Relaxed point defects in SrTa2O4 (Pmmn)

Each is one defect in a periodic cell, named by the atoms that it adds and removes. Nearby atoms may have rearranged, and its site needn't be the most stable one. Unless it was free, the lattice is the bulk crystal's, which may come from another functional.

Ta in place of one O atom (O63Sr16Ta33, charge +1), loosely relaxed in r2SCAN:
112
Lattice="-5.8483 0 10.126 -5.8483 0 -10.126 0 -12.6081 0" pbc="T T T"
Ta -5.858 -9.434 -8.425
O -7.3 -10.735 -7.578
O -4.386 -10.712 -7.566
Ta -4.384 -5.02 -6.797
Ta -5.913 -3.014 -6.792
Sr -7.415 -6.264 -6.093
Sr -7.318 -0.02 -6.075
Ta -7.308 -9.44 -5.892
Ta -4.386 -9.407 -5.916
O -8.757 -10.787 -5.054
O -5.849 -10.764 -5.07
O -5.795 -4.513 -5.118
O -2.972 -4.51 -5.116
O -8.77 -8.123 -5.043
O -5.869 -8.093 -5.045
O -5.815 -1.773 -5.03
O -2.955 -1.773 -5.029
Ta -7.324 -3.131 -4.234
Ta -4.386 -3.129 -4.221
Sr -4.386 -12.524 -4.057
Sr -4.386 -6.419 -3.941
Ta -8.762 -9.464 -3.352
Ta -5.856 -9.458 -3.358
Ta -2.915 -9.458 -3.357
O -7.302 -4.447 -2.604
O -4.385 -4.444 -2.561
O -7.313 -1.865 -2.577
O -10.234 -10.763 -2.497
O -7.303 -10.766 -2.532
O -1.468 -10.767 -2.532
O -4.386 -10.75 -2.494
O -10.234 -8.166 -2.478
O -7.304 -8.171 -2.521
O -4.385 -8.179 -2.459
O -1.467 -8.171 -2.521
O -4.385 -1.859 -2.549
Ta -8.778 -3.158 -1.713
Ta -5.839 -3.156 -1.724
Ta -2.932 -3.155 -1.724
Sr -7.238 -6.257 -1.042
Sr -1.534 -6.258 -1.041
Sr -7.314 -0.063 -1.005
Sr -1.457 -0.063 -1.005
Ta -10.234 -9.487 -0.846
Ta -7.299 -9.477 -0.837
Ta -4.386 -9.475 -0.825
Ta -1.473 -9.477 -0.837
O -8.755 -10.799 0.01
O -5.859 -10.805 0.016
O -2.913 -10.805 0.015
O -0.016 -10.799 0.011
O -8.723 -8.154 -0.037
O -0.048 -8.153 -0.037
O -5.852 -8.134 0.01
O -2.92 -8.134 0.01
O -8.747 -4.503 -0.048
O -5.827 -4.493 -0.022
O -2.944 -4.493 -0.021
O -8.768 -1.847 -0.013
O -5.829 -1.83 -0.043
O -2.941 -1.829 -0.043
Sr -10.234 -6.443 0.559
Ta -4.385 -3.153 0.807
Ta -7.298 -3.148 0.809
Ta -1.472 -3.147 0.81
Ta -10.234 -3.22 0.863
Sr -10.235 -12.554 0.989
Sr -4.386 -12.552 1.003
Sr -4.386 -6.369 1.018
Ta -5.855 -9.46 1.714
Ta -2.916 -9.461 1.714
Ta -8.762 -9.433 1.701
O -7.228 -1.788 2.403
O -1.541 -1.787 2.403
O -7.32 -10.734 2.548
O -10.235 -8.085 2.509
O -7.296 -8.149 2.532
O -1.474 -8.15 2.532
O -7.283 -4.384 2.509
O -4.385 -4.436 2.514
O -1.489 -4.382 2.509
O -10.233 -1.783 2.523
O -4.386 -1.842 2.499
O -4.386 -10.754 2.58
O -4.385 -8.163 2.577
Ta -5.817 -3.116 3.338
Ta -2.954 -3.115 3.338
Ta -8.706 -3.013 3.335
Sr -7.205 -6.264 4.037
Sr -7.3 -0.02 4.05
Ta -4.386 -9.459 4.232
Ta -7.312 -9.439 4.234
O -5.832 -4.452 5.044
O -2.939 -4.451 5.044
O -8.771 -10.763 5.055
O -5.864 -10.787 5.072
O -8.751 -8.093 5.081
O -5.85 -8.123 5.083
O -5.832 -1.791 5.059
O -2.938 -1.791 5.06
Ta -7.294 -3.131 5.892
Ta -4.385 -3.133 5.89
Sr -4.386 -12.545 6.074
Sr -4.384 -6.361 6.084
Ta -5.858 -9.463 6.775
O -7.317 -4.446 7.523
O -7.306 -1.863 7.548
O -4.386 -4.451 7.574
O -4.384 -1.857 7.591
Ta -5.841 -3.157 8.413
O -5.873 -4.502 10.078
O -5.85 -1.845 10.112

Ta in place of one O atom (O63Sr16Ta33, charge -1, atomic moments summing to 1 μB), loosely relaxed in r2SCAN:
112
Lattice="-5.8483 0 10.126 -5.8483 0 -10.126 0 -12.6081 0" pbc="T T T"
Ta -5.857 -9.475 -8.421
O -7.313 -10.761 -7.576
O -4.386 -10.769 -7.56
Ta -4.384 -5.059 -6.763
Ta -5.91 -3.035 -6.805
Sr -7.358 -6.237 -6.181
Sr -7.3 -0.05 -6.071
Ta -7.308 -9.454 -5.89
Ta -4.386 -9.45 -5.911
O -8.759 -10.792 -5.051
O -5.857 -10.788 -5.055
O -8.765 -8.124 -5.051
O -5.821 -4.512 -5.065
O -2.948 -4.51 -5.065
O -5.86 -8.119 -5.048
O -5.812 -1.775 -5.021
O -2.958 -1.775 -5.02
Ta -7.319 -3.132 -4.239
Ta -4.385 -3.133 -4.223
Sr -4.386 -12.544 -4.048
Sr -4.384 -6.405 -3.953
Ta -8.762 -9.458 -3.351
Ta -5.857 -9.463 -3.353
Ta -2.915 -9.463 -3.353
O -7.309 -4.446 -2.596
O -4.385 -4.445 -2.551
O -7.308 -1.85 -2.584
O -10.235 -10.758 -2.497
O -7.308 -10.766 -2.527
O -4.386 -10.757 -2.486
O -1.464 -10.765 -2.527
O -10.234 -8.159 -2.488
O -7.305 -8.165 -2.515
O -4.386 -8.18 -2.466
O -1.467 -8.165 -2.515
O -4.385 -1.852 -2.546
Ta -5.84 -3.151 -1.727
Ta -2.93 -3.151 -1.727
Ta -8.781 -3.147 -1.716
Sr -7.295 -6.243 -1.013
Sr -1.476 -6.243 -1.012
Sr -7.308 -0.069 -1.008
Sr -1.462 -0.068 -1.008
Ta -10.234 -9.482 -0.84
Ta -7.303 -9.475 -0.831
Ta -4.386 -9.471 -0.825
Ta -1.469 -9.475 -0.831
O -8.755 -4.48 -0.053
O -5.822 -1.804 -0.059
O -2.948 -1.803 -0.058
O -8.755 -10.814 0.001
O -5.857 -10.806 0.011
O -2.915 -10.806 0.01
O -0.017 -10.814 0.001
O -8.736 -8.169 -0.013
O -0.034 -8.168 -0.013
O -5.855 -8.13 0.014
O -2.917 -8.13 0.014
O -5.829 -4.491 -0.028
O -2.942 -4.491 -0.028
O -8.767 -1.82 -0.028
Sr -10.234 -6.399 0.724
Ta -7.297 -3.125 0.808
Ta -4.385 -3.136 0.8
Ta -1.475 -3.125 0.807
Ta -10.234 -3.207 0.876
Sr -10.235 -12.583 0.969
Sr -4.386 -12.552 0.994
Sr -4.386 -6.348 1.008
Ta -8.763 -9.475 1.705
Ta -5.855 -9.47 1.715
Ta -2.917 -9.469 1.715
O -7.213 -1.755 2.384
O -1.556 -1.755 2.384
O -7.308 -10.762 2.549
O -10.234 -8.198 2.52
O -7.3 -8.185 2.532
O -1.471 -8.184 2.532
O -4.385 -4.416 2.506
O -7.212 -4.34 2.494
O -1.559 -4.34 2.494
O -10.234 -1.79 2.519
O -4.385 -1.806 2.493
O -4.386 -10.761 2.579
O -4.386 -8.161 2.573
Ta -5.808 -3.085 3.335
Ta -2.961 -3.084 3.334
Ta -8.709 -3.033 3.321
Sr -7.26 -6.237 3.944
Sr -7.318 -0.05 4.055
Ta -7.312 -9.454 4.236
Ta -4.386 -9.46 4.231
O -5.832 -4.445 5.035
O -2.938 -4.444 5.035
O -8.764 -10.788 5.07
O -5.862 -10.792 5.075
O -8.76 -8.119 5.077
O -5.855 -8.123 5.075
O -5.83 -1.774 5.067
O -2.939 -1.774 5.067
Ta -7.299 -3.132 5.887
Ta -4.385 -3.127 5.886
Sr -4.385 -6.345 6.048
Sr -4.386 -12.546 6.07
Ta -5.858 -9.458 6.775
O -7.309 -4.446 7.531
O -7.309 -1.85 7.542
O -4.385 -4.447 7.564
O -4.384 -1.841 7.585
Ta -5.838 -3.147 8.41
O -5.865 -4.479 10.073
O -5.852 -1.82 10.097

Ta in place of one O atom (O63Sr16Ta33, charge -3), loosely relaxed in r2SCAN:
112
Lattice="-5.8483 0 10.126 -5.8483 0 -10.126 0 -12.6081 0" pbc="T T T"
Ta -5.855 -9.476 -8.413
O -7.317 -10.76 -7.572
O -4.387 -10.784 -7.571
O -7.306 -8.177 -7.581
O -4.384 -8.215 -7.581
Ta -5.893 -2.955 -6.932
Ta -4.397 -4.835 -6.626
Sr -7.254 -6.168 -6.17
Sr -7.283 -0.087 -6.07
Ta -7.306 -9.462 -5.884
Ta -4.385 -9.486 -5.9
O -8.762 -10.793 -5.049
O -5.862 -10.818 -5.049
O -5.849 -8.177 -5.033
O -2.92 -8.178 -5.035
O -8.756 -8.126 -5.046
O -5.795 -1.821 -5.027
O -2.976 -1.828 -5.032
O -5.866 -4.756 -4.718
O -2.899 -4.738 -4.735
Ta -7.288 -3.181 -4.254
Ta -4.387 -3.252 -4.222
Sr -4.385 -0.01 -4.056
Sr -4.377 -6.451 -3.912
Ta -8.763 -9.453 -3.348
Ta -5.855 -9.499 -3.343
Ta -2.916 -9.5 -3.343
O -7.343 -4.433 -2.56
O -4.386 -1.861 -2.55
O -7.294 -1.841 -2.622
O -10.235 -10.751 -2.494
O -7.324 -10.768 -2.516
O -4.386 -10.804 -2.47
O -7.292 -8.173 -2.512
O -1.48 -8.171 -2.513
O -10.234 -8.142 -2.497
O -4.383 -4.456 -2.478
O -4.386 -8.239 -2.449
Ta -8.78 -3.127 -1.743
Ta -5.839 -3.146 -1.734
Ta -2.931 -3.144 -1.734
Sr -7.317 -6.221 -1.017
Sr -1.453 -6.219 -1.015
Sr -7.274 -0.076 -1.029
Sr -1.497 -0.075 -1.028
Ta -10.234 -9.455 -0.838
Ta -7.306 -9.466 -0.823
Ta -4.385 -9.492 -0.812
Ta -1.465 -9.464 -0.823
O -8.759 -4.463 -0.081
O -8.756 -1.772 -0.084
O -5.8 -1.774 -0.087
O -2.973 -1.771 -0.088
O -8.753 -10.795 -0.005
O -5.862 -10.806 0.03
O -2.909 -10.804 0.03
O -0.021 -10.793 -0.004
O -8.746 -8.141 0.006
O -5.852 -8.131 0.016
O -2.919 -8.13 0.016
O -0.024 -8.14 0.005
O -5.831 -4.491 -0.042
O -2.941 -4.491 -0.042
Ta -10.232 -3.181 0.834
Ta -7.281 -3.087 0.774
Ta -4.386 -3.126 0.779
Ta -1.492 -3.084 0.771
Sr -10.235 -12.563 0.886
Sr -10.235 -6.35 0.919
Sr -4.385 -12.566 1.025
Sr -4.386 -6.326 1.005
Ta -8.764 -9.478 1.713
Ta -5.855 -9.461 1.725
Ta -2.915 -9.46 1.725
O -7.114 -1.688 2.332
O -1.659 -1.682 2.33
O -7.189 -4.323 2.42
O -1.584 -4.316 2.415
O -7.313 -8.178 2.545
O -4.384 -4.417 2.483
O -4.386 -1.814 2.493
O -10.223 -1.686 2.453
O -7.302 -10.763 2.553
O -4.385 -10.75 2.586
O -4.385 -8.154 2.575
Ta -8.726 -2.967 3.198
Ta -5.815 -3.089 3.313
Ta -2.954 -3.086 3.312
Sr -7.37 -6.172 3.957
Sr -7.339 -0.09 4.052
Ta -7.313 -9.464 4.241
Ta -4.385 -9.452 4.236
O -5.824 -4.462 5.018
O -2.947 -4.462 5.017
O -5.836 -1.786 5.044
O -2.935 -1.786 5.045
O -8.759 -10.819 5.076
O -5.859 -10.793 5.077
O -5.864 -8.125 5.079
Ta -7.328 -3.179 5.872
Ta -4.384 -3.13 5.861
Sr -4.386 -6.328 6.006
Sr -4.387 -12.557 6.05
Ta -5.857 -9.453 6.777
O -4.386 -4.439 7.543
O -7.325 -1.838 7.502
O -4.384 -1.827 7.546
O -7.295 -10.767 7.61
O -7.277 -4.432 7.565
Ta -5.838 -3.125 8.383
O -5.861 -4.461 10.045
O -5.861 -1.768 10.041

Ta in place of one O atom (O63Sr16Ta33, charge -2, atomic moments summing to 0.5 μB), loosely relaxed in r2SCAN:
112
Lattice="-5.8483 0 10.126 -5.8483 0 -10.126 0 -12.6081 0" pbc="T T T"
Ta -5.854 -9.473 -8.415
O -7.314 -10.758 -7.571
O -4.388 -10.782 -7.567
O -7.316 -8.184 -7.581
Ta -5.859 -2.777 -6.901
Ta -4.657 -4.868 -6.653
Sr -7.375 -6.216 -6.14
Sr -7.335 -0.04 -6.032
Ta -7.306 -9.458 -5.885
Ta -4.386 -9.474 -5.905
O -5.858 -10.804 -5.05
O -3.008 -4.517 -5.077
O -8.77 -10.791 -5.045
O -5.85 -8.158 -5.032
O -8.767 -8.129 -5.042
O -2.976 -1.821 -5.049
O -5.816 -1.737 -4.983
O -5.877 -4.794 -4.701
Ta -7.293 -3.174 -4.245
Ta -4.437 -3.19 -4.217
Sr -4.37 -12.579 -4.049
Sr -4.341 -6.436 -3.923
Ta -8.766 -9.459 -3.347
Ta -5.856 -9.488 -3.346
Ta -2.915 -9.485 -3.346
O -7.341 -4.439 -2.557
O -7.298 -1.856 -2.597
O -10.241 -10.754 -2.495
O -7.318 -10.775 -2.523
O -4.382 -10.786 -2.473
O -7.298 -8.18 -2.513
O -4.389 -8.218 -2.453
O -1.477 -8.159 -2.516
O -10.234 -8.148 -2.494
O -4.362 -4.455 -2.507
O -4.394 -1.859 -2.543
Ta -5.837 -3.16 -1.722
Ta -8.775 -3.14 -1.735
Ta -2.928 -3.149 -1.737
Sr -7.303 -6.244 -1.031
Sr -1.439 -6.222 -0.996
Sr -7.274 -0.082 -1.019
Sr -1.485 -0.064 -1.031
Ta -10.234 -9.465 -0.84
Ta -7.302 -9.48 -0.827
Ta -4.384 -9.486 -0.817
Ta -1.465 -9.462 -0.826
O -8.751 -4.48 -0.079
O -8.737 -1.81 -0.057
O -5.802 -1.804 -0.06
O -2.957 -1.792 -0.085
O -8.752 -10.81 -0.008
O -5.853 -10.815 0.023
O -2.907 -10.803 0.022
O -0.023 -10.795 -0.005
O -8.737 -8.161 -0.002
O -5.853 -8.137 0.014
O -2.917 -8.127 0.015
O -0.021 -8.145 0
O -5.813 -4.512 -0.036
O -2.914 -4.487 -0.026
Ta -10.202 -3.167 0.839
Ta -7.275 -3.138 0.787
Ta -4.367 -3.144 0.792
Ta -1.455 -3.073 0.784
Sr -10.235 -12.559 0.905
Sr -10.213 -6.37 0.86
Sr -4.364 -12.567 1.016
Sr -4.387 -6.346 1.004
Ta -8.763 -9.488 1.706
Ta -5.852 -9.47 1.719
Ta -2.914 -9.465 1.723
O -1.652 -1.649 2.334
O -7.175 -1.784 2.365
O -7.301 -10.769 2.546
O -10.219 -8.22 2.531
O -7.31 -8.183 2.534
O -7.175 -4.384 2.454
O -4.335 -4.428 2.496
O -1.438 -4.255 2.489
O -4.387 -1.827 2.492
O -10.072 -1.687 2.479
O -4.383 -10.759 2.585
O -4.385 -8.159 2.575
Ta -8.699 -3.085 3.271
Ta -5.797 -3.117 3.318
Ta -2.926 -3.072 3.327
Sr -7.404 -6.219 3.944
Sr -7.356 -0.09 4.018
Ta -7.312 -9.467 4.236
Ta -4.389 -9.457 4.234
O -5.844 -4.471 5.019
O -2.944 -4.447 5.022
O -5.844 -1.789 5.039
O -8.757 -10.809 5.072
O -5.866 -10.796 5.074
O -8.759 -8.157 5.082
O -5.87 -8.121 5.07
O -2.95 -1.783 5.058
Ta -7.321 -3.147 5.864
Ta -4.388 -3.133 5.866
Sr -4.407 -6.339 6.023
Sr -4.411 -12.554 6.061
Ta -5.86 -9.451 6.774
O -7.313 -4.451 7.519
O -4.388 -4.445 7.547
O -7.32 -1.843 7.504
O -7.301 -10.762 7.604
O -4.383 -1.839 7.554
Ta -5.836 -3.134 8.382
O -5.847 -1.765 10.035
O -5.843 -4.446 10.066

O in place of one Sr atom (O65Sr15Ta32, charge -2), loosely relaxed in r2SCAN:
112
Lattice="-5.8483 0 10.126 -5.8483 0 -10.126 0 -12.6081 0" pbc="T T T"
O -5.841 -8.083 -10.097
Ta -5.794 -9.413 -8.355
O -7.269 -10.704 -7.562
O -4.416 -4.473 -7.627
O -4.424 -1.912 -7.62
O -4.344 -10.657 -7.522
O -7.286 -8.136 -7.544
O -4.337 -8.098 -7.491
Ta -5.861 -3.172 -6.808
Sr -7.173 -0.063 -6.232
Sr -7.3 -6.238 -6.047
Ta -7.278 -9.446 -5.859
Ta -4.348 -9.434 -5.866
O -5.859 -4.494 -5.083
O -2.966 -4.502 -5.099
O -5.85 -1.813 -5.098
O -2.967 -1.818 -5.094
O -8.719 -10.794 -5.03
O -5.83 -10.783 -5.027
O -8.732 -8.12 -5.027
O -5.835 -8.106 -5.011
Ta -4.414 -3.155 -4.261
Ta -7.338 -3.133 -4.253
Sr -4.405 -12.553 -4.011
Sr -4.377 -6.357 -4.044
Ta -5.821 -9.452 -3.316
Ta -2.875 -9.458 -3.316
Ta -8.724 -9.446 -3.324
O -7.331 -4.45 -2.613
O -4.433 -4.453 -2.566
O -4.403 -1.863 -2.563
O -7.358 -1.838 -2.563
O -10.179 -10.729 -2.46
O -7.283 -10.741 -2.464
O -4.346 -10.743 -2.456
O -4.339 -8.151 -2.458
O -10.197 -8.133 -2.488
O -7.265 -8.136 -2.507
Ta -8.815 -3.182 -1.737
Ta -2.961 -3.178 -1.74
Ta -5.878 -3.137 -1.734
Sr -1.471 -6.255 -1.01
Sr -7.3 -6.222 -1.02
Sr -1.359 -0.112 -0.947
Ta -1.433 -9.455 -0.801
Ta -10.168 -9.395 -0.805
Ta -7.268 -9.412 -0.795
Ta -4.353 -9.448 -0.801
Sr -7.715 -0.026 -0.841
O -0.061 -1.98 -0.069
O -5.848 -10.767 0.038
O -2.881 -10.783 0.046
O -8.724 -10.641 0.048
O -8.702 -8.052 0.04
O -5.813 -8.093 0.033
O -2.883 -8.114 0.04
O -8.819 -4.522 -0.031
O -5.856 -4.5 -0.035
O -2.984 -4.527 -0.04
O -8.813 -1.935 -0.042
O -2.956 -1.85 -0.039
O -5.895 -1.813 -0.034
O -11.575 -10.692 0.086
O -11.197 -12.171 0.251
Ta -7.348 -3.182 0.807
Ta -4.421 -3.16 0.798
Ta -1.491 -3.212 0.802
Ta -10.274 -3.147 0.809
Sr -4.417 -12.56 0.936
Sr -10.227 -6.352 1.003
Sr -4.377 -6.358 1.026
Ta -8.736 -9.42 1.748
Ta -5.822 -9.441 1.738
Ta -2.879 -9.445 1.739
O -1.5 -1.908 2.444
O -7.329 -4.47 2.473
O -4.422 -4.456 2.502
O -1.508 -4.487 2.478
O -7.336 -1.881 2.457
O -4.413 -1.853 2.479
O -4.349 -10.759 2.579
O -7.272 -10.725 2.564
O -4.348 -8.154 2.607
O -7.261 -8.141 2.586
Ta -8.821 -3.164 3.316
Ta -5.868 -3.153 3.323
Ta -2.962 -3.16 3.323
Sr -7.41 -0.064 3.971
Sr -7.323 -6.24 4.064
Ta -7.273 -9.454 4.27
Ta -4.351 -9.467 4.254
O -5.854 -4.496 5.019
O -2.957 -4.489 5.026
O -5.872 -1.804 5.022
O -2.944 -1.797 5.008
O -8.736 -10.785 5.11
O -5.831 -10.805 5.097
O -8.72 -8.114 5.125
O -5.829 -8.124 5.099
Ta -7.336 -3.16 5.866
Ta -4.411 -3.149 5.852
Sr -4.382 -6.358 6.041
Sr -4.363 -12.557 6.066
Ta -5.817 -9.458 6.805
O -7.35 -4.494 7.501
O -4.405 -4.476 7.527
O -7.335 -1.894 7.539
O -7.266 -10.752 7.647
O -7.271 -8.161 7.631
O -4.422 -1.881 7.555
Ta -5.868 -3.209 8.382
O -5.851 -4.548 10.096

O in place of one Sr atom (O65Sr15Ta32, charge -4), loosely relaxed in r2SCAN:
112
Lattice="-5.8483 0 10.126 -5.8483 0 -10.126 0 -12.6081 0" pbc="T T T"
O -5.843 -10.575 -10.057
O -5.85 -4.587 -10.108
Ta -5.857 -9.398 -8.367
O -7.323 -10.721 -7.553
O -4.396 -4.492 -7.575
O -4.403 -10.661 -7.539
O -7.335 -8.126 -7.533
O -4.4 -8.093 -7.462
Ta -5.843 -3.163 -6.782
Sr -7.314 -0.057 -6.129
Sr -7.273 -6.243 -6.042
Ta -7.323 -9.442 -5.851
Ta -4.403 -9.448 -5.859
O -8.755 -8.075 -5.061
O -5.834 -4.493 -5.066
O -2.962 -4.494 -5.07
O -5.851 -1.797 -5.072
O -2.936 -1.799 -5.07
O -8.778 -10.756 -4.997
O -5.883 -10.798 -5.012
O -2.919 -10.797 -5.012
O -5.868 -8.102 -5.005
O -2.935 -8.105 -5.007
Ta -7.322 -3.162 -4.23
Ta -4.396 -3.14 -4.235
Sr -4.392 -12.541 -3.991
Sr -4.398 -6.353 -4.022
Ta -8.776 -9.352 -3.325
Ta -5.877 -9.445 -3.308
Ta -2.931 -9.445 -3.308
O -7.288 -4.497 -2.604
O -1.516 -4.512 -2.609
O -7.365 -10.693 -2.466
O -1.44 -10.691 -2.468
O -7.287 -8.095 -2.504
O -4.404 -8.139 -2.458
O -1.523 -8.096 -2.501
O -10.25 -8.006 -2.466
O -4.4 -4.445 -2.546
O -7.366 -1.894 -2.538
O -4.396 -1.854 -2.539
O -4.404 -10.734 -2.444
Ta -8.8 -3.263 -1.722
Ta -5.861 -3.154 -1.712
Ta -2.935 -3.158 -1.712
O -10.073 -0.01 -1.467
Sr -7.302 -6.233 -0.993
Sr -1.498 -6.239 -0.986
Sr -0.572 0 -0.974
Ta -7.324 -9.392 -0.79
Ta -4.401 -9.429 -0.794
Ta -1.479 -9.396 -0.788
Ta -10.247 -9.32 -0.798
Sr -7.936 -0.013 -0.825
O -5.885 -10.742 0.046
O -2.917 -10.73 0.047
O -5.862 -8.078 0.048
O -2.941 -8.077 0.047
O -8.793 -4.583 0.014
O -5.824 -4.523 -0.013
O -2.973 -4.527 -0.013
O -8.781 -2.044 -0.01
O -0.012 -2.046 -0.02
O -5.876 -1.856 -0.015
O -2.914 -1.867 -0.019
O -8.8 -10.571 0.065
O -8.742 -8.017 0.059
O -0.057 -8.019 0.059
Sr -4.361 -12.56 0.81
Ta -10.243 -3.206 0.841
Ta -7.318 -3.217 0.834
Ta -4.395 -3.162 0.817
Ta -1.478 -3.217 0.83
Sr -10.247 -6.363 1.035
Sr -4.402 -6.359 1.045
Ta -5.871 -9.442 1.744
Ta -2.93 -9.436 1.743
Ta -8.792 -9.401 1.758
O -7.307 -4.486 2.504
O -4.396 -4.462 2.517
O -1.485 -4.487 2.502
O -10.247 -1.921 2.507
O -7.319 -1.885 2.482
O -1.472 -1.889 2.477
O -4.394 -1.846 2.488
O -4.398 -10.768 2.569
O -7.327 -10.727 2.575
O -7.314 -8.132 2.592
O -4.402 -8.146 2.613
Ta -8.798 -3.161 3.344
Ta -5.847 -3.161 3.338
Ta -2.944 -3.162 3.337
Sr -7.281 -0.057 4.031
Sr -7.374 -6.247 4.081
Ta -4.4 -9.452 4.256
Ta -7.326 -9.446 4.274
O -5.863 -4.532 5.013
O -2.93 -4.527 5.016
O -5.859 -10.758 5.135
O -5.895 -8.074 5.062
O -5.842 -1.848 5.059
O -2.942 -1.843 5.054
Ta -7.32 -3.169 5.894
Ta -4.4 -3.232 5.856
Sr -4.399 -6.369 5.973
Sr -4.288 -12.567 6.387
Ta -5.881 -9.346 6.797
O -4.393 -4.583 7.54
O -4.422 -2.102 7.518
O -4.419 -10.485 7.602
O -7.273 -1.909 7.587
Ta -5.852 -3.286 8.401

O in place of one Ta atom (O65Sr16Ta31, charge -1), loosely relaxed in r2SCAN:
112
Lattice="-5.8483 0 10.126 -5.8483 0 -10.126 0 -12.6081 0" pbc="T T T"
O -5.352 -3.096 -8.627
Ta -5.864 -9.457 -8.454
O -4.411 -10.763 -7.617
O -4.409 -8.15 -7.617
O -7.25 -4.45 -7.628
O -7.274 -1.833 -7.621
O -4.177 -4.632 -7.088
O -4.158 -1.642 -7.053
Ta -5.699 -3.14 -6.723
Sr -7.286 -6.251 -6.087
Sr -7.292 -0.046 -6.074
Ta -7.327 -9.456 -5.915
Ta -4.405 -9.457 -5.949
O -5.873 -10.793 -5.076
O -5.873 -8.119 -5.077
O -8.748 -4.485 -5.071
O -8.752 -1.822 -5.067
O -5.83 -4.473 -4.999
O -5.831 -1.831 -4.994
O -2.848 -4.47 -4.932
Ta -7.277 -3.154 -4.219
Sr -4.387 -12.556 -4.113
Sr -4.389 -6.361 -4.108
Ta -4.358 -3.155 -4.147
Ta -8.78 -9.457 -3.371
Ta -5.872 -9.458 -3.377
Ta -2.935 -9.456 -3.386
O -7.262 -4.438 -2.558
O -7.263 -1.872 -2.555
O -7.327 -10.758 -2.546
O -4.4 -10.759 -2.521
O -7.327 -8.158 -2.547
O -4.402 -8.156 -2.52
O -4.359 -4.488 -2.505
O -10.165 -4.416 -2.48
O -10.164 -1.898 -2.482
O -4.357 -1.822 -2.506
Ta -8.657 -3.157 -1.689
Ta -5.783 -3.155 -1.697
Ta -2.927 -3.156 -1.69
Sr -1.556 -6.295 -1.077
Sr -1.57 -0.007 -1.093
Sr -7.307 -6.291 -1.004
Sr -7.315 -0.018 -0.997
Ta -4.403 -9.458 -0.858
Ta -1.473 -9.456 -0.851
Ta -10.257 -9.458 -0.844
Ta -7.335 -9.458 -0.846
O -8.605 -4.461 -0.073
O -8.607 -1.856 -0.071
O -8.789 -10.79 -0.013
O -5.866 -10.798 -0.006
O -2.939 -10.788 -0.007
O -0.034 -10.79 -0.017
O -8.788 -8.123 -0.013
O -5.866 -8.118 -0.006
O -2.939 -8.126 -0.007
O -0.031 -8.122 -0.016
O -5.785 -4.48 0
O -2.909 -4.474 0.007
O -5.786 -1.83 0
O -2.91 -1.832 0.004
Ta -7.234 -3.157 0.769
Ta -4.326 -3.154 0.848
Ta -1.344 -3.143 0.778
Sr -4.37 -12.549 1.016
Sr -4.371 -6.366 1.014
Sr -10.333 -5.861 1.059
Sr -10.355 -0.481 1.069
Ta -8.801 -9.458 1.672
Ta -5.876 -9.458 1.69
Ta -2.93 -9.457 1.694
O -7.324 -10.754 2.516
O -1.486 -10.756 2.526
O -7.324 -8.16 2.516
O -1.485 -8.157 2.524
O -4.343 -4.45 2.53
O -7.336 -4.402 2.45
O -7.333 -1.912 2.451
O -4.348 -1.859 2.531
O -4.404 -10.753 2.558
O -4.404 -8.16 2.558
Ta -5.813 -3.157 3.341
Ta -2.862 -3.15 3.345
Ta -8.804 -3.151 3.527
Sr -7.366 -6.25 3.995
Sr -7.376 -0.06 3.99
Ta -7.327 -9.457 4.205
Ta -4.403 -9.457 4.211
O -8.776 -10.796 5.04
O -5.876 -10.806 5.048
O -8.776 -8.117 5.039
O -5.875 -8.108 5.048
O -5.796 -4.493 5.036
O -5.798 -1.822 5.037
O -2.933 -10.801 5.055
O -2.931 -8.112 5.054
O -8.688 -1.846 5.205
Ta -7.25 -3.16 5.912
Ta -4.34 -3.156 5.909
Sr -4.399 -12.559 6.082
Sr -4.392 -6.358 6.081
Ta -5.873 -9.456 6.746
O -7.318 -4.434 7.526
O -7.32 -1.883 7.52
O -7.329 -10.744 7.558
O -4.405 -10.747 7.609
O -7.328 -8.166 7.56
O -4.403 -8.167 7.61
Ta -5.921 -3.154 8.404
O -6.007 -4.568 9.813
O -6.019 -1.723 9.783
